Relaxed structures: Pm-3m ScAl3(100) on P63/mmc Lu(0001)

10 cells of ScAl3(100) on 15 of Lu(0001), with [03-1] along [7-5-20]; the film is strained by −0.3% and −4.1% in the plane and +1.5% along its normal. The learned potential PET-MAD placed the film on the substrate, for up to three pairs of terminations. DFT then relaxed up to 6 Å on each side of the interface, with the rest of the substrate held and the rest of the film rigid, and the same atoms of each slab alone.

The interface (90 Al, 75 Lu and 30 Sc atoms), relaxed in r2SCAN+rVV10:
195
Lattice="-3.4998 12.1238 0 -12.2494 -3.0309 0 0 0 38.4" pbc="T T F"
Lu -10.502 -2.031 7.394
Lu -12.252 1 7.394
Lu -8.753 1 7.394
Lu -5.253 1 7.394
Lu -1.753 1 7.394
Lu -14.002 4.031 7.394
Lu -10.502 4.031 7.394
Lu -7.003 4.031 7.394
Lu -3.503 4.031 7.394
Lu -12.252 7.061 7.394
Lu -8.753 7.061 7.394
Lu -5.253 7.061 7.394
Lu -10.502 10.092 7.394
Lu -7.003 10.092 7.394
Lu -3.503 10.092 7.394
Lu -12.252 -1.01 10.02
Lu -8.752 -1.01 10.02
Lu -5.252 -1.01 10.02
Lu -10.502 2.021 10.02
Lu -7.002 2.021 10.02
Lu -3.502 2.021 10.02
Lu -12.252 5.052 10.02
Lu -8.752 5.052 10.02
Lu -5.252 5.052 10.02
Lu -1.752 5.052 10.02
Lu -14.002 8.083 10.02
Lu -10.502 8.083 10.02
Lu -7.002 8.083 10.02
Lu -3.502 8.083 10.02
Lu -5.252 11.114 10.02
Lu -10.499 -2.021 12.734
Lu -12.249 1.01 12.734
Lu -8.75 1.01 12.734
Lu -5.25 1.01 12.734
Lu -1.75 1.01 12.734
Lu -13.999 4.041 12.734
Lu -10.499 4.041 12.734
Lu -7 4.041 12.734
Lu -3.5 4.041 12.734
Lu -12.249 7.072 12.734
Lu -8.75 7.072 12.734
Lu -5.25 7.072 12.734
Lu -10.499 10.103 12.734
Lu -7 10.103 12.734
Lu -3.5 10.103 12.734
Lu -8.716 -1.177 15.422
Lu -12.248 -0.944 15.399
Lu -10.384 1.949 15.399
Lu -6.966 2.071 15.389
Lu -3.393 2.062 15.358
Lu -12.276 5.044 15.43
Lu -8.745 5.066 15.43
Lu -14.033 8.041 15.365
Lu -10.521 7.995 15.418
Lu -7.158 8.244 15.444
Lu -5.127 11.128 15.351
Lu -5.211 -0.777 15.472
Lu -5.312 5.038 15.488
Lu -1.717 5.038 15.704
Lu -3.562 8.016 15.673
Lu -10.839 -1.944 18.061
Lu -2.971 -0.65 18.15
Lu -8.089 0.488 18.129
Lu -4.95 2.085 18.15
Lu -10.532 3.939 18.075
Lu -12.441 7.314 18.114
Lu -9.588 9.716 18.121
Lu -11.386 1.096 18.41
Lu -1.822 2.337 18.403
Lu -7.449 3.783 18.389
Lu -13.632 4.211 18.418
Lu -9.318 6.632 18.417
Lu -3.391 10.277 18.373
Lu -4.166 5.376 18.495
Lu -6.357 8.33 18.504
Al -0.813 0.299 20.507
Al -9.295 2.202 20.517
Al -7.007 -1.096 20.637
Al -9.767 -0.55 20.583
Al -3.6 0.952 20.628
Al -6.558 1.611 20.623
Al -11.515 5.558 20.557
Al -10.907 8.269 20.6
Al -13.785 8.75 20.599
Al -7.74 10.34 20.625
Al -12.07 2.819 20.678
Al -3.123 3.658 20.717
Al -5.842 4.252 20.745
Al -8.768 4.917 20.75
Al -14.282 6.057 20.698
Al -4.995 9.745 20.733
Al -12.537 -0.012 20.788
Al -2.64 6.374 20.846
Al -5.373 6.958 20.825
Al -8.151 7.664 20.799
Al -11.42 -1.641 22.692
Al -8.123 0.501 22.653
Al -4.787 2.614 22.739
Al -10.396 3.841 22.693
Al -12.648 7.169 22.657
Al -9.345 9.314 22.722
Al -6.023 11.408 22.686
Sc -5.315 -0.084 22.79
Sc -10.905 1.113 22.793
Sc -1.97 1.997 22.805
Sc -7.609 3.236 22.804
Sc -13.171 4.438 22.81
Al -1.453 4.731 22.79
Al -7.06 5.95 22.812
Sc -9.859 6.575 22.825
Al -3.729 8.065 22.803
Sc -12.147 9.893 22.787
Sc -3.218 10.788 22.774
Sc -4.258 5.327 22.868
Sc -6.534 8.678 22.858
Al -6.978 -1.163 24.837
Al -9.773 -0.565 24.833
Al -0.841 0.341 24.833
Al -3.646 0.95 24.847
Al -6.455 1.558 24.838
Al -9.25 2.163 24.839
Al -11.521 5.502 24.847
Al -14.315 6.11 24.848
Al -11.005 8.233 24.842
Al -13.801 8.834 24.836
Al -7.676 10.358 24.846
Al -12.565 0.035 24.853
Al -12.043 2.768 24.853
Al -3.114 3.67 24.865
Al -5.93 4.28 24.869
Al -8.727 4.893 24.861
Al -2.588 6.406 24.874
Al -5.396 7.013 24.883
Al -8.204 7.628 24.869
Al -4.866 9.746 24.862
Al -11.434 -1.625 26.919
Sc -5.31 -0.108 26.924
Al -8.11 0.496 26.919
Sc -10.909 1.104 26.924
Sc -1.985 2.013 26.924
Al -4.785 2.618 26.919
Sc -7.584 3.226 26.924
Al -10.384 3.831 26.919
Sc -13.184 4.438 26.924
Al -1.46 4.74 26.919
Sc -4.26 5.347 26.924
Al -7.06 5.952 26.919
Sc -9.859 6.56 26.924
Al -12.659 7.165 26.919
Al -3.735 8.074 26.919
Sc -6.535 8.681 26.924
Al -9.335 9.286 26.919
Sc -12.134 9.894 26.924
Sc -3.21 10.803 26.924
Al -6.01 11.408 26.919
Al -6.975 -1.163 29.013
Al -9.773 -0.56 29.015
Al -12.575 0.049 29.013
Al -0.848 0.349 29.015
Al -3.65 0.959 29.013
Al -6.448 1.561 29.015
Al -9.25 2.171 29.013
Al -12.048 2.774 29.015
Al -3.123 3.683 29.015
Al -5.925 4.293 29.013
Al -8.723 4.895 29.015
Al -11.525 5.505 29.013
Al -14.323 6.108 29.015
Al -2.6 6.414 29.013
Al -5.398 7.017 29.015
Al -8.2 7.627 29.013
Al -10.998 8.229 29.015
Al -13.8 8.839 29.013
Al -4.875 9.748 29.013
Al -7.673 10.351 29.015
Al -11.436 -1.618 31.063
Sc -5.313 -0.104 31.058
Al -8.111 0.504 31.063
Sc -10.912 1.108 31.058
Sc -1.988 2.017 31.058
Al -4.786 2.625 31.063
Sc -7.588 3.23 31.058
Al -10.386 3.838 31.063
Sc -13.187 4.442 31.058
Al -1.461 4.747 31.063
Sc -4.263 5.351 31.058
Al -7.061 5.96 31.063
Sc -9.862 6.564 31.058
Al -12.661 7.172 31.063
Al -3.736 8.081 31.063
Sc -6.537 8.685 31.058
Al -9.336 9.294 31.063
Sc -12.137 9.898 31.058
Sc -3.213 10.807 31.058
Al -6.011 11.415 31.063

The strained slab of Pm-3m ScAl3(100) alone (90 Al and 30 Sc atoms), relaxed in r2SCAN+rVV10:
120
Lattice="-3.4998 12.1238 0 -12.2494 -3.0309 0 0 0 24" pbc="T T F"
Al -6.963 -1.167 6.817
Al -9.763 -0.561 6.821
Al -12.563 0.046 6.817
Al -0.837 0.348 6.821
Al -3.638 0.954 6.817
Al -6.437 1.561 6.821
Al -9.237 2.167 6.817
Al -12.037 2.773 6.821
Al -3.113 3.682 6.821
Al -5.913 4.289 6.817
Al -8.713 4.894 6.821
Al -11.513 5.502 6.817
Al -14.313 6.107 6.821
Al -2.587 6.41 6.817
Al -5.387 7.017 6.821
Al -8.187 7.622 6.816
Al -10.987 8.229 6.821
Al -13.787 8.835 6.817
Al -4.863 9.745 6.817
Al -7.663 10.35 6.821
Al -11.425 -1.622 8.884
Sc -5.3 -0.107 8.934
Al -8.1 0.5 8.884
Sc -10.9 1.106 8.934
Sc -1.975 2.015 8.934
Al -4.775 2.621 8.884
Sc -7.575 3.227 8.934
Al -10.375 3.834 8.884
Sc -13.174 4.44 8.934
Al -1.45 4.743 8.884
Sc -4.25 5.349 8.934
Al -7.05 5.955 8.884
Sc -9.85 6.562 8.934
Al -12.65 7.168 8.884
Al -3.725 8.077 8.884
Sc -6.525 8.683 8.934
Al -9.325 9.289 8.884
Sc -12.124 9.895 8.934
Sc -3.2 10.805 8.934
Al -6 11.411 8.884
Al -6.962 -1.167 10.986
Al -9.762 -0.562 10.985
Al -12.562 0.045 10.986
Al -0.838 0.348 10.985
Al -3.637 0.954 10.986
Al -6.437 1.56 10.985
Al -9.237 2.167 10.986
Al -12.037 2.772 10.985
Al -3.112 3.682 10.985
Al -5.912 4.288 10.986
Al -8.712 4.894 10.985
Al -11.512 5.501 10.986
Al -14.312 6.106 10.985
Al -2.587 6.41 10.986
Al -5.387 7.016 10.985
Al -8.187 7.622 10.986
Al -10.987 8.228 10.985
Al -13.787 8.835 10.986
Al -4.862 9.744 10.986
Al -7.662 10.35 10.985
Al -11.424 -1.623 13.057
Sc -5.299 -0.107 13.062
Al -8.099 0.498 13.057
Sc -10.899 1.106 13.062
Sc -1.974 2.015 13.062
Al -4.774 2.62 13.057
Sc -7.574 3.227 13.062
Al -10.374 3.832 13.057
Sc -13.174 4.44 13.062
Al -1.449 4.742 13.057
Sc -4.249 5.349 13.062
Al -7.049 5.954 13.057
Sc -9.849 6.561 13.062
Al -12.649 7.166 13.057
Al -3.724 8.076 13.057
Sc -6.524 8.683 13.062
Al -9.324 9.288 13.057
Sc -12.123 9.896 13.062
Sc -3.199 10.805 13.062
Al -5.999 11.41 13.057
Al -6.964 -1.161 15.151
Al -9.762 -0.558 15.153
Al -12.564 0.051 15.151
Al -0.838 0.351 15.153
Al -3.64 0.96 15.151
Al -6.437 1.563 15.153
Al -9.239 2.173 15.151
Al -12.037 2.775 15.153
Al -3.113 3.685 15.153
Al -5.914 4.294 15.151
Al -8.712 4.897 15.153
Al -11.514 5.507 15.151
Al -14.312 6.11 15.153
Al -2.59 6.416 15.151
Al -5.388 7.019 15.153
Al -8.189 7.628 15.151
Al -10.987 8.231 15.153
Al -13.789 8.841 15.151
Al -4.864 9.75 15.151
Al -7.662 10.353 15.153
Al -11.425 -1.616 17.202
Sc -5.302 -0.103 17.196
Al -8.1 0.506 17.202
Sc -10.902 1.11 17.196
Sc -1.977 2.019 17.196
Al -4.776 2.627 17.202
Sc -7.577 3.232 17.196
Al -10.375 3.84 17.202
Sc -13.177 4.444 17.196
Al -1.451 4.749 17.202
Sc -4.252 5.353 17.196
Al -7.05 5.961 17.202
Sc -9.852 6.566 17.196
Al -12.65 7.174 17.202
Al -3.726 8.083 17.202
Sc -6.527 8.687 17.196
Al -9.325 9.295 17.202
Sc -12.127 9.9 17.196
Sc -3.202 10.809 17.196
Al -6 11.417 17.202

The interface (90 Al, 75 Lu and 30 Sc atoms), relaxed in r2SCAN+rVV10:
195
Lattice="-3.4998 12.1238 0 -12.2494 -3.0309 0 0 0 38.4" pbc="T T F"
Lu -10.502 -2.031 7.29
Lu -12.252 1 7.29
Lu -8.753 1 7.29
Lu -5.253 1 7.29
Lu -1.753 1 7.29
Lu -14.002 4.031 7.29
Lu -10.502 4.031 7.29
Lu -7.003 4.031 7.29
Lu -3.503 4.031 7.29
Lu -12.252 7.061 7.29
Lu -8.753 7.061 7.29
Lu -5.253 7.061 7.29
Lu -10.502 10.092 7.29
Lu -7.003 10.092 7.29
Lu -3.503 10.092 7.29
Lu -12.252 -1.01 9.915
Lu -8.752 -1.01 9.915
Lu -5.252 -1.01 9.915
Lu -10.502 2.021 9.915
Lu -7.002 2.021 9.915
Lu -3.502 2.021 9.915
Lu -12.252 5.052 9.915
Lu -8.752 5.052 9.915
Lu -5.252 5.052 9.915
Lu -1.752 5.052 9.915
Lu -14.002 8.083 9.915
Lu -10.502 8.083 9.915
Lu -7.002 8.083 9.915
Lu -3.502 8.083 9.915
Lu -5.252 11.114 9.915
Lu -10.499 -2.021 12.629
Lu -12.249 1.01 12.629
Lu -8.75 1.01 12.629
Lu -5.25 1.01 12.629
Lu -1.75 1.01 12.629
Lu -13.999 4.041 12.629
Lu -10.499 4.041 12.629
Lu -7 4.041 12.629
Lu -3.5 4.041 12.629
Lu -12.249 7.072 12.629
Lu -8.75 7.072 12.629
Lu -5.25 7.072 12.629
Lu -10.499 10.103 12.629
Lu -7 10.103 12.629
Lu -3.5 10.103 12.629
Lu -5.219 -1.028 15.317
Lu -8.775 -0.946 15.342
Lu -6.968 2.046 15.337
Lu -3.483 1.991 15.302
Lu -5.259 5.04 15.285
Lu -12.24 5.057 15.347
Lu -8.771 5.109 15.337
Lu -14.008 8.079 15.349
Lu -6.995 8.069 15.31
Lu -3.483 8.059 15.326
Lu -10.542 8.15 15.329
Lu -5.225 11.084 15.327
Lu -12.273 -1.019 15.38
Lu -10.502 2.055 15.361
Lu -1.77 5.027 15.376
Lu -5.211 6.907 17.941
Lu -5.165 0.931 18.05
Lu -1.894 0.876 18.042
Lu -8.635 1.209 18.026
Lu -3.692 3.848 17.975
Lu -8.814 7.304 18.042
Lu -10.497 10.329 17.981
Lu -10.531 -2.012 18.106
Lu -13.975 4.027 18.101
Lu -10.396 4.182 18.079
Lu -7.039 4.182 18.051
Lu -12.224 7.139 18.073
Lu -6.844 9.928 18.056
Lu -3.533 10.026 18.066
Lu -12.284 0.994 18.169
Al -3.344 1.957 20.647
Sc -3.95 -0.781 20.726
Al -6.77 -0.216 20.697
Sc -6.186 2.516 20.679
Al -9.006 3.089 20.69
Sc -2.718 4.718 20.742
Al -5.566 5.256 20.665
Sc -8.409 5.82 20.717
Sc -5.128 8.047 20.748
Sc -10.717 9.12 20.749
Sc -9.601 0.341 20.781
Sc -0.458 1.381 20.757
Sc -11.871 3.687 20.785
Al -11.204 6.384 20.785
Sc -14.041 7.086 20.766
Al -7.921 8.585 20.768
Al -4.644 10.793 20.752
Al -2.374 7.44 20.937
Al -9.962 -2.373 20.957
Al -12.286 1.017 21.085
Al -8.332 -1.266 22.832
Al -2.228 0.277 22.776
Al -5.041 0.874 22.765
Al -7.847 1.454 22.77
Al -1.741 2.969 22.848
Al -4.487 3.599 22.751
Al -7.3 4.18 22.765
Al -10.109 4.781 22.793
Al -12.899 5.412 22.848
Al -4.005 6.315 22.815
Al -6.771 6.919 22.788
Al -9.574 7.502 22.803
Al -15.198 8.737 22.843
Al -3.476 9.069 22.838
Al -6.266 9.673 22.799
Al -9.071 10.249 22.792
Al -11.146 -0.669 22.917
Al -10.6 2.085 22.863
Al -13.45 2.691 22.913
Al -12.364 8.113 22.85
Al -10.014 -2.326 24.918
Sc -3.9 -0.801 24.88
Al -6.689 -0.199 24.896
Sc -9.475 0.408 24.927
Al -12.297 1.011 24.918
Sc -0.586 1.309 24.927
Al -3.381 1.922 24.897
Sc -6.168 2.528 24.869
Al -8.958 3.133 24.904
Sc -11.758 3.745 24.927
Sc -2.866 4.646 24.923
Al -5.65 5.254 24.889
Sc -8.437 5.856 24.885
Al -11.234 6.464 24.911
Sc -14.047 7.073 24.92
Al -2.33 7.38 24.915
Sc -5.13 7.985 24.903
Al -7.919 8.589 24.89
Sc -10.708 9.193 24.911
Al -4.607 10.715 24.906
Al -8.359 -1.264 26.974
Al -11.156 -0.653 26.974
Al -2.232 0.256 26.974
Al -5.034 0.858 26.974
Al -7.831 1.469 26.974
Al -10.634 2.07 26.974
Al -13.431 2.681 26.974
Al -1.71 2.979 26.974
Al -4.507 3.591 26.974
Al -7.309 4.192 26.974
Al -10.106 4.803 26.974
Al -12.909 5.404 26.974
Al -3.984 6.313 26.974
Al -6.782 6.925 26.974
Al -9.584 7.526 26.974
Al -12.381 8.137 26.974
Al -15.184 8.738 26.974
Al -3.457 9.046 26.974
Al -6.259 9.648 26.974
Al -9.056 10.259 26.974
Sc -3.897 -0.807 29.024
Sc -9.496 0.405 29.024
Sc -0.572 1.315 29.024
Sc -6.172 2.527 29.024
Sc -11.771 3.739 29.024
Sc -2.847 4.649 29.024
Sc -8.447 5.861 29.024
Sc -14.046 7.073 29.024
Sc -5.122 7.983 29.024
Sc -10.721 9.195 29.024
Al -10.021 -2.323 29.086
Al -6.696 -0.201 29.086
Al -12.295 1.011 29.086
Al -3.371 1.92 29.086
Al -8.97 3.133 29.086
Al -5.646 5.254 29.086
Al -11.245 6.467 29.086
Al -2.321 7.376 29.086
Al -7.921 8.588 29.086
Al -4.596 10.71 29.086
Al -8.36 -1.261 31.169
Al -11.158 -0.653 31.172
Al -2.233 0.256 31.172
Al -5.035 0.861 31.169
Al -7.833 1.469 31.172
Al -10.634 2.073 31.169
Al -13.433 2.681 31.172
Al -1.71 2.983 31.169
Al -4.508 3.59 31.172
Al -7.31 4.195 31.169
Al -10.108 4.803 31.172
Al -12.909 5.407 31.169
Al -3.985 6.317 31.169
Al -6.783 6.924 31.172
Al -9.585 7.529 31.169
Al -12.383 8.137 31.172
Al -15.184 8.742 31.169
Al -3.458 9.046 31.172
Al -6.26 9.651 31.169
Al -9.058 10.258 31.172

The strained slab of Pm-3m ScAl3(100) alone (90 Al and 30 Sc atoms), relaxed in r2SCAN+rVV10:
120
Lattice="-3.4998 12.1238 0 -12.2494 -3.0309 0 0 0 24" pbc="T T F"
Sc -3.892 -0.806 6.742
Sc -9.492 0.407 6.742
Sc -0.567 1.316 6.742
Sc -6.167 2.528 6.742
Sc -11.767 3.741 6.742
Sc -2.842 4.65 6.742
Sc -8.442 5.862 6.742
Sc -14.041 7.075 6.742
Sc -5.117 7.984 6.742
Sc -10.716 9.196 6.742
Al -10.017 -2.321 6.883
Al -6.692 -0.2 6.883
Al -12.291 1.013 6.884
Al -3.367 1.922 6.883
Al -8.966 3.134 6.883
Al -5.642 5.256 6.883
Al -11.241 6.468 6.883
Al -2.317 7.378 6.883
Al -7.917 8.59 6.883
Al -4.592 10.712 6.883
Al -8.354 -1.261 8.833
Al -11.154 -0.654 8.831
Al -2.229 0.255 8.831
Al -5.029 0.861 8.833
Al -7.829 1.467 8.831
Al -10.629 2.073 8.833
Al -13.429 2.68 8.831
Al -1.704 2.983 8.833
Al -4.504 3.589 8.831
Al -7.304 4.195 8.833
Al -10.104 4.801 8.831
Al -12.904 5.407 8.833
Al -3.979 6.317 8.833
Al -6.779 6.923 8.831
Al -9.579 7.529 8.833
Al -12.379 8.135 8.831
Al -15.179 8.741 8.833
Al -3.454 9.045 8.831
Al -6.254 9.651 8.833
Al -9.054 10.257 8.831
Al -10.017 -2.322 10.938
Sc -3.891 -0.806 10.924
Al -6.692 -0.2 10.938
Sc -9.491 0.406 10.924
Al -12.291 1.012 10.938
Sc -0.567 1.315 10.924
Al -3.367 1.921 10.938
Sc -6.166 2.528 10.924
Al -8.967 3.134 10.938
Sc -11.766 3.74 10.924
Sc -2.841 4.649 10.924
Al -5.642 5.256 10.938
Sc -8.441 5.862 10.924
Al -11.241 6.468 10.938
Sc -14.041 7.074 10.924
Al -2.317 7.377 10.938
Sc -5.116 7.983 10.924
Al -7.917 8.59 10.938
Sc -10.716 9.196 10.924
Al -4.592 10.711 10.938
Al -8.355 -1.264 13.003
Al -11.152 -0.653 13.003
Al -2.228 0.257 13.003
Al -5.03 0.858 13.003
Al -7.828 1.469 13.003
Al -10.63 2.07 13.003
Al -13.427 2.681 13.003
Al -1.706 2.98 13.003
Al -4.503 3.591 13.003
Al -7.305 4.192 13.003
Al -10.102 4.803 13.003
Al -12.905 5.404 13.003
Al -3.981 6.314 13.003
Al -6.778 6.925 13.003
Al -9.58 7.526 13.003
Al -12.377 8.137 13.003
Al -15.18 8.739 13.003
Al -3.453 9.046 13.003
Al -6.255 9.648 13.003
Al -9.053 10.259 13.003
Al -10.017 -2.323 15.115
Sc -3.893 -0.807 15.052
Al -6.692 -0.201 15.115
Sc -9.493 0.405 15.052
Al -12.291 1.011 15.115
Sc -0.568 1.315 15.052
Al -3.367 1.92 15.115
Sc -6.168 2.527 15.052
Al -8.967 3.133 15.115
Sc -11.768 3.739 15.052
Sc -2.843 4.649 15.052
Al -5.642 5.255 15.115
Sc -8.443 5.861 15.052
Al -11.241 6.467 15.115
Sc -14.042 7.074 15.052
Al -2.317 7.376 15.115
Sc -5.118 7.983 15.052
Al -7.917 8.589 15.115
Sc -10.717 9.195 15.052
Al -4.592 10.71 15.115
Al -8.356 -1.26 17.197
Al -11.154 -0.653 17.2
Al -2.229 0.256 17.2
Al -5.031 0.861 17.197
Al -7.829 1.469 17.2
Al -10.63 2.074 17.197
Al -13.429 2.681 17.2
Al -1.706 2.983 17.197
Al -4.504 3.591 17.2
Al -7.306 4.195 17.197
Al -10.104 4.803 17.2
Al -12.905 5.408 17.197
Al -3.981 6.317 17.197
Al -6.779 6.925 17.2
Al -9.581 7.529 17.197
Al -12.379 8.137 17.2
Al -15.18 8.742 17.197
Al -3.454 9.046 17.2
Al -6.256 9.651 17.197
Al -9.054 10.259 17.2
